Relaxed structures: Ge/Cd0.125Mg0.875S on GaAs(110)

Each layer is strained to the substrate's lattice, and an alloy is one quasirandom cell.

A superlattice of the two layers (Cd4Ge64Mg28S32), relaxed in r2SCAN:
128
Lattice="7.9917 0 0 0 11.302 0 0 0 32.0997" pbc="T T T"
Ge 5.992 4.338 0.896
Ge 1.995 10.002 0.901
Ge 5.994 9.985 0.916
Ge 1.998 4.426 1.013
Ge 4.002 0.086 1.082
Ge 7.984 0.088 1.09
Ge 4.026 5.775 1.102
Ge 7.96 5.774 1.098
Ge 4.003 1.685 2.96
Ge 7.983 1.687 2.963
Ge 1.998 3.087 3.04
Ge 5.993 3.111 3.006
Ge 3.999 7.355 2.987
Ge 7.987 7.355 2.985
Ge 1.998 8.763 3.002
Ge 5.993 8.767 3.023
Ge 0.001 0.26 4.968
Ge 3.995 0.261 4.969
Ge 1.998 4.492 5.031
Ge 5.993 4.495 5.016
Ge 0.001 5.905 4.974
Ge 3.994 5.906 4.973
Ge 1.998 10.147 5.013
Ge 5.993 10.153 5.025
Ge 0.001 1.675 6.969
Ge 3.995 1.673 6.975
Ge 1.998 3.086 7.025
Ge 5.994 3.086 7.013
Ge 0.001 7.324 6.976
Ge 3.995 7.324 6.974
Ge 1.998 8.738 7.012
Ge 5.994 8.736 7.016
Ge 0 0.259 8.962
Ge 3.997 0.259 8.973
Ge 1.998 4.5 9.018
Ge 5.995 4.499 9.012
Ge 0 5.913 8.977
Ge 3.997 5.912 8.973
Ge 1.998 10.15 9.012
Ge 5.995 10.149 9.014
Ge 0.001 1.666 10.956
Ge 3.997 1.668 10.971
Ge 1.998 3.079 11.016
Ge 5.995 3.08 11.014
Ge 0 7.322 10.974
Ge 3.997 7.329 10.962
Ge 1.998 8.737 11.017
Ge 5.996 8.737 11.018
Ge 0.001 0.261 12.948
Ge 3.997 0.283 12.981
Ge 2.003 4.531 13
Ge 5.991 4.53 13.002
Ge 0.001 5.939 12.985
Ge 3.997 5.943 12.964
Ge 2.007 10.16 13.026
Ge 5.987 10.161 13.025
Ge 5.964 2.949 14.889
Ge 2.03 2.951 14.882
Ge 2.006 8.562 14.905
Ge 5.988 8.563 14.901
Ge 0.002 1.602 14.973
Ge 3.995 1.513 15.089
Ge 0.001 7.175 15.088
Ge 3.998 7.158 15.073
Cd 0.004 11.275 16.93
S 1.999 4.045 17.01
S 5.995 4.04 17.026
S 2.029 9.665 17.019
S 5.966 9.672 17.01
Mg 0 5.487 17.061
Mg 3.999 5.489 17.061
Mg 3.996 11.129 17.07
Mg 2.004 2.564 19.01
Mg 5.99 2.571 19.041
Mg 1.996 8.214 19.019
Mg 5.999 8.218 19.003
S 3.998 1.17 19.107
S 4.002 6.836 19.088
S 7.989 6.829 19.093
S 0.001 1.221 19.17
S 2.006 4.066 20.93
S 5.986 4.008 21.023
S 2.002 9.626 21.02
S 5.993 9.613 21.009
Mg 4.01 5.425 21.061
Mg 7.979 5.414 21.068
Mg 4.003 11.025 21.066
Mg 7.988 11.016 21.059
S 7.93 1.157 23.009
Cd 2.011 2.6 22.996
Mg 5.983 2.601 23.021
Mg 2.002 8.208 23.013
Mg 5.988 8.209 23.01
S 4.06 1.112 23.061
S 3.996 6.802 23.061
S 7.99 6.812 23.063
S 5.992 3.995 25.026
S 2.058 9.58 25.024
S 5.926 9.57 25.025
S 1.998 4.042 25.081
Mg 4.006 5.417 25.071
Mg 7.98 5.416 25.068
Mg 3.998 11.046 25.073
Cd 7.983 11.039 25.1
Mg 2.009 2.581 27.026
Mg 5.978 2.589 27.019
Mg 2.003 8.198 27.021
Mg 5.986 8.211 27.028
S 3.996 1.162 27.063
S 4.003 6.809 27.079
S 7.982 6.823 27.067
S 7.988 1.218 27.155
S 1.999 4.059 28.934
S 5.989 4.008 28.995
S 1.997 9.643 28.979
S 5.992 9.65 28.983
Mg 4 5.401 29.072
Mg 7.984 5.399 29.056
Mg 0.002 11.032 29.089
Mg 3.991 11.039 29.058
Mg 5.992 2.648 31.018
Mg 1.996 8.318 31.025
Mg 5.994 8.321 31.024
S 4.025 1.183 31.063
S 7.961 1.187 31.08
S 3.995 6.878 31.073
S 7.99 6.872 31.065
Cd 1.999 2.791 31.16
